Monoclinic FrRbSeS3 from first principles

FrRbSeS3 was derived from FrRbO4 (C2/m; itself a constructed crystal) by replacing O by Se, then replacing 75% of the Se by S in an ordered pattern.

Method
We optimised the atoms and lattice with plane-wave PBEsol in our DFT code, keeping the symmetry. We then ran the hybrid HSE06 (VASP) and the hybrid HSE12s (VASP) on the result. For comparison we relaxed it with r2SCAN (our DFT code).

Computing times, on virtual CPUs of a shared AMD EPYC server
Method | k-points | One run
PBEsol (our DFT code) | 10×10×4 | 2.1 min on 1 CPU
r2SCAN (our DFT code) | 10×10×4 | 1.8 min on 1 CPU
HSE06 (VASP) | 8×8×4 | not given
HSE12s (VASP) | 8×8×4 | not given
One run is the wall time to compute the 6-atom cell from scratch, at fixed geometry with those k-points, plus any analysis of its bands, orbitals and charges, which differs between methods. HSE06 (VASP) takes its exact exchange from every second k-point along each axis.

The formation energy's elemental references include the S8 molecule. HSE06 tends to make a metal's bands too wide and its moments too large, so a GGA is often nearer to measurement. HSE12s tends to make a metal's bands too wide and its moments too large, so a GGA is often nearer to measurement. HSE12s is a refit of the screened hybrid HSE06, with more exact exchange of half the range. The density of states is a broadened average over interpolated bands, and can be 20% or more from the value at the Fermi level itself.

Properties
Property | Method and value
Formation energy (eV/atom) | PBEsol gives −0.594, r2SCAN gives −0.700
Volume per atom (Å³) | PBEsol gives 30.50, r2SCAN gives 32.53
Density of states within 0.4 eV of E_F (states/eV per atom) | PBEsol gives 0.49, HSE06 gives 0.30, r2SCAN gives 0.57, HSE12s gives 0.31

It has no band gap in PBEsol, and the states at the Fermi level are mainly S p and Se p. It has none in HSE06 or HSE12s either. The hybrid HSE06 in our DFT code has no result, as it relaxes the crystal to another structure. The hybrid HSE12s in our DFT code has no result, as it relaxes the crystal to another structure.

Stability
At 0 K, PBEsol finds almost no stiffness against one strain.

Structure
The crystal is monoclinic (Cm). Its primitive cell in POSCAR format:
FrRbSeS3
1.0
3.9707 -2.2804 -0.7197
3.9707 2.2804 -0.7197
-4.9094 0 10.9968
S Se Rb Fr
3 1 1 1
Direct
0.1285 0.1285 0.7599
0.8665 0.8665 0.2427
0.6516 0.6516 0.2812
0.361 0.361 0.7196
0.4959 0.4959 0.4902
0.9966 0.9966 0.0064